Relaxed surfaces of LaRbTe2Si2O12 (C2)

Miller indices refer to the conventional cell with roughly a = 12.6 Å, b = 6.4 Å, c = 6.4 Å, beta = 91.0°. A slab's termination, or an adsorbate's site, needn't be the most stable one. Unless it was free, the lattice is the bulk crystal's, which may come from another functional.

A (001) slab (4 La, 48 O, 4 Rb, 8 Si and 8 Te atoms), relaxed in r2SCAN+rVV10 with the first 30 atoms held:
72
Lattice="6.9822 0 0 1.0298 11.4374 0 0 0 29.0012" pbc="T T F"
O 6.47 5.35 12.636
O 3.494 11.069 12.636
O 2.218 4.418 12.722
O 6.224 10.137 12.722
Te 4.135 0.391 12.8
O 5.844 1.111 12.822
O 3.465 2.213 12.777
Te 1.158 6.11 12.8
O 2.867 6.83 12.822
O 7.471 7.931 12.777
Si 1.961 2.822 12.871
Si 5.967 8.541 12.871
O 1.227 2.497 14.263
O 5.233 8.216 14.263
Rb 5.226 3.339 14.501
Rb 2.249 9.057 14.501
O 4.203 0.412 14.738
O 1.227 6.13 14.738
Si 0.539 5.716 16.13
Si 4.545 11.434 16.13
O 6.695 1.555 16.18
Te 1.283 2.541 16.202
O 7.158 4.135 16.225
O 3.719 7.273 16.18
Te 5.289 8.26 16.202
O 4.182 9.853 16.225
O 2.061 0.703 16.279
O 6.067 6.422 16.279
O 2.864 3.473 16.365
O 6.87 9.192 16.365
Rb 2.01 9.012 7.755
O 1.23 6.597 8.167
O 5.444 0.083 8.697
O 2.817 1.186 8.958
O 0.329 1.662 9.105
Si 4.006 0.129 9.331
O 3.861 7.432 9.288
O 0.55 4.237 9.369
Si 0.687 5.912 9.44
O 4.393 10 9.351
Te 1.697 2.729 9.653
Te 5.376 8.33 9.778
O 3.204 3.723 9.94
O 6.129 6.468 9.856
O 7.019 9.105 9.929
La 6.741 0.091 10.81
O 1.554 6.134 10.838
O 4.388 0.485 10.885
La 4.034 5.639 11.198
O 1.192 2.281 11.499
O 4.98 8.075 11.639
O 4.459 0.318 17.444
O 1.462 6.235 17.404
La 1.088 11.381 17.809
O 4.977 8.198 18.107
O 1.07 2.198 18.181
La 4.059 5.938 18.243
O 6.374 5.109 19.116
O 3.211 11.031 19.05
O 2.13 4.381 19.181
Te 0.94 6.074 19.247
Te 3.886 0.201 19.297
O 7.19 7.875 19.427
O 3.331 2.028 19.599
Si 1.792 2.791 19.553
Si 5.592 8.288 19.619
O 5.608 0.714 19.698
O 2.477 6.755 19.94
O 5.488 9.888 20.01
O 4.842 7.104 20.33
O 0.995 2.585 20.861
Rb 5.502 3.189 21.248

A (001) slab (4 La, 48 O, 4 Rb, 8 Si and 8 Te atoms), relaxed in r2SCAN+rVV10 with the first 30 atoms held:
72
Lattice="6.4468 0 0 0 12.3873 0 0 0 29.0012" pbc="T T F"
O 1.465 2.016 12.636
O 4.688 8.209 12.636
O 3.551 4.007 12.722
O 0.328 10.201 12.722
Te 1.562 3.848 12.8
O 6.084 4.095 12.777
O 1.712 5.697 12.822
Te 4.785 10.042 12.8
O 2.86 10.288 12.777
O 4.935 11.89 12.822
Si 4.849 3.043 12.871
Si 1.626 9.236 12.871
O 4.799 2.241 14.263
O 1.575 8.435 14.263
Rb 5.898 6.177 14.501
Rb 2.674 12.37 14.501
O 1.575 3.918 14.738
O 4.799 10.112 14.738
Si 1.626 3.117 16.13
Si 4.849 9.311 16.13
O 4.935 0.463 16.18
O 2.86 2.065 16.225
Te 4.785 2.312 16.202
O 1.712 6.657 16.18
O 6.084 8.259 16.225
Te 1.562 8.505 16.202
O 0.328 2.153 16.279
O 3.551 8.347 16.279
O 4.688 4.144 16.365
O 1.465 10.338 16.365
Rb 2.807 12.07 7.653
O 1.586 3.955 8.116
O 4.631 10.291 8.173
O 4.893 0.622 9.305
O 1.635 6.81 9.327
Si 1.537 3.235 9.465
Si 4.725 9.467 9.475
O 5.976 8.351 9.599
O 2.766 2.059 9.669
O 1.371 10.412 9.742
O 0.207 2.28 9.847
Te 4.66 2.38 9.809
O 3.42 8.495 9.84
Te 1.414 8.569 9.781
O 4.574 4.198 9.853
O 1.711 4.17 10.834
O 4.933 10.402 10.84
La 3.238 6.098 11.017
La 0.036 12.342 11.145
O 4.824 1.929 11.671
O 1.576 8.154 11.651
O 1.6 4.231 17.331
O 4.8 10.394 17.35
La 3.259 6.205 17.856
La 0.015 0.062 17.985
O 4.935 1.99 18.167
O 1.71 8.145 18.161
O 1.35 1.962 19.148
Te 1.436 3.78 19.192
O 3.431 3.88 19.154
Te 4.638 9.978 19.22
O 0.196 10.052 19.161
O 5.989 4.101 19.332
O 4.594 8.135 19.259
O 2.752 10.197 19.403
Si 4.76 2.924 19.536
Si 1.502 9.08 19.526
O 1.67 5.538 19.696
O 4.858 11.737 19.674
O 1.407 8.256 20.828
O 4.809 2.204 20.885
Rb 6.03 6.477 21.348

A (101) slab (4 La, 48 O, 4 Rb, 8 Si and 8 Te atoms), relaxed in r2SCAN+rVV10 with the first 32 atoms held:
72
Lattice="6.4468 0 0 0 13.9977 0 0 0 27.8583" pbc="T T F"
O 4.929 6.547 11.893
O 3.551 8.825 11.924
O 6.084 8.928 11.931
Te 1.562 8.721 12.066
O 1.465 2.127 12.18
Si 4.849 1.109 12.453
La 0.091 4.576 12.48
Si 4.849 8.042 12.506
Rb 5.898 11.575 12.48
O 1.465 7.025 12.78
Te 1.562 0.431 12.893
O 6.084 0.224 13.029
O 3.551 0.327 13.036
O 4.929 2.605 13.066
O 1.575 9.69 13.747
O 1.712 12.785 13.739
O 4.935 4.891 14.119
O 4.799 7.986 14.111
O 1.705 1.073 14.792
O 0.328 3.351 14.822
O 2.86 3.454 14.829
Te 4.785 3.247 14.965
O 4.688 10.651 15.079
Si 1.626 2.569 15.405
Rb 2.674 6.101 15.378
Si 1.626 9.634 15.352
La 3.315 13.1 15.378
O 4.688 1.552 15.678
Te 4.785 8.955 15.792
O 2.86 8.748 15.928
O 0.328 8.851 15.935
O 1.705 11.129 15.965
O 4.699 1.32 7.811
O 1.674 6.564 7.919
Rb 2.43 3.192 8.477
O 1.784 11.984 9.027
O 0.205 0.164 9.102
O 4.737 7.55 9.129
Te 4.725 0.207 9.212
O 2.781 0.456 9.3
Si 1.638 6.646 9.452
La 3.087 10.335 9.567
O 4.602 12.407 9.663
Si 1.55 13.441 9.654
Te 4.781 6.008 10.056
O 2.876 5.755 10.2
O 0.339 5.919 10.232
O 1.715 8.168 10.157
O 4.976 4.223 10.471
O 4.85 1.202 10.838
O 1.688 10.417 11.298
O 1.48 13.386 11.285
O 4.704 4.29 16.573
O 4.911 7.259 16.56
O 1.626 2.476 17.021
O 1.752 13.453 17.387
O 3.563 11.757 17.626
O 4.938 9.508 17.701
O 6.099 11.921 17.659
Te 1.558 11.668 17.803
Si 4.773 4.235 18.204
O 1.378 5.268 18.195
La 6.31 7.341 18.291
Si 4.861 11.03 18.406
O 6.004 3.222 18.558
Te 1.501 3.471 18.647
O 1.513 10.126 18.73
O 3.428 3.514 18.757
O 5.008 5.692 18.832
Rb 5.653 0.486 19.381
O 4.898 11.112 19.939
O 1.476 2.358 20.048

A (101) slab (6 La, 72 O, 6 Rb, 12 Si and 12 Te atoms), relaxed in r2SCAN+rVV10 with the first 40 atoms held:
108
Lattice="6.4468 0 0 0 13.9977 0 0 0 33.6553" pbc="T T F"
O 1.575 9.69 13.747
O 1.712 12.785 13.739
O 4.935 4.891 14.119
O 4.799 7.986 14.111
O 1.705 1.073 14.792
O 0.328 3.351 14.822
O 2.86 3.454 14.829
Te 4.785 3.247 14.965
O 4.688 10.651 15.079
Si 1.626 2.569 15.405
Rb 2.674 6.101 15.378
Si 1.626 9.634 15.352
La 3.315 13.1 15.378
O 4.688 1.552 15.678
Te 4.785 8.955 15.792
O 2.86 8.748 15.928
O 0.328 8.851 15.935
O 1.705 11.129 15.965
O 4.799 4.217 16.645
O 4.935 7.311 16.637
O 1.575 2.512 17.01
O 1.712 13.415 17.018
O 4.929 9.598 17.69
O 3.551 11.875 17.721
O 6.084 11.979 17.728
Te 1.562 11.771 17.863
O 1.465 5.177 17.977
Rb 5.898 0.628 18.277
Si 4.849 4.16 18.25
La 0.091 7.626 18.277
Si 4.849 11.093 18.303
O 1.465 10.076 18.576
Te 1.562 3.481 18.69
O 6.084 3.274 18.826
O 3.551 3.377 18.833
O 4.929 5.655 18.863
O 1.712 1.837 19.536
O 1.575 12.741 19.544
O 4.935 7.942 19.916
O 4.799 11.036 19.908
O 4.576 1.227 7.783
O 1.559 6.282 8.032
Rb 2.394 3.232 8.324
O 0.217 0.163 8.967
O 1.83 12.026 9.07
Te 4.736 0.197 9.238
O 4.645 7.436 9.172
O 2.801 0.481 9.538
Si 1.581 6.532 9.55
La 3.111 10.359 9.609
O 4.639 12.396 9.691
Si 1.517 13.477 9.679
Te 4.699 5.954 10.189
O 1.761 8.088 10.16
O 2.801 5.633 10.315
O 0.268 5.95 10.418
O 4.969 4.161 10.495
O 5.034 1.196 10.835
O 1.641 10.37 11.269
O 1.195 13.425 11.285
O 6.104 8.822 11.902
O 3.583 8.901 11.911
O 4.772 6.494 12.025
Te 1.59 8.674 12.06
O 1.293 2.148 12.243
Si 4.812 1.119 12.443
La 0.145 4.421 12.433
Si 4.827 8.053 12.521
Rb 5.884 11.517 12.55
Te 1.449 0.422 12.9
O 3.449 0.357 12.855
O 1.561 7.023 12.855
O 4.877 2.626 13.036
O 5.964 0.227 13.181
O 2.741 6.502 20.475
O 1.653 4.103 20.62
Te 4.673 6.307 20.755
O 0.225 6.372 20.8
O 4.784 13.703 20.8
Rb 2.66 9.209 21.105
Si 1.603 12.673 21.134
La 3.369 2.307 21.222
Si 1.588 5.609 21.213
O 4.516 4.58 21.412
O 1.549 0.235 21.631
Te 4.813 12.052 21.596
O 0.36 11.826 21.744
O 2.881 11.905 21.753
O 4.418 7.301 22.371
O 4.865 10.357 22.386
O 1.81 5.532 22.82
O 3.491 0.779 23.237
O 1.746 2.568 23.16
O 6.025 1.095 23.34
Te 1.476 0.775 23.467
O 4.984 12.638 23.495
Si 4.74 7.25 23.976
O 1.416 8.33 23.964
La 6.335 10.368 24.046
Si 4.804 0.197 24.106
O 6.025 6.247 24.117
Te 1.512 6.532 24.417
O 1.422 13.29 24.484
O 5.054 8.7 24.585
O 3.44 6.565 24.688
Rb 5.617 3.497 25.331
O 4.782 0.447 25.624
O 1.353 5.501 25.872
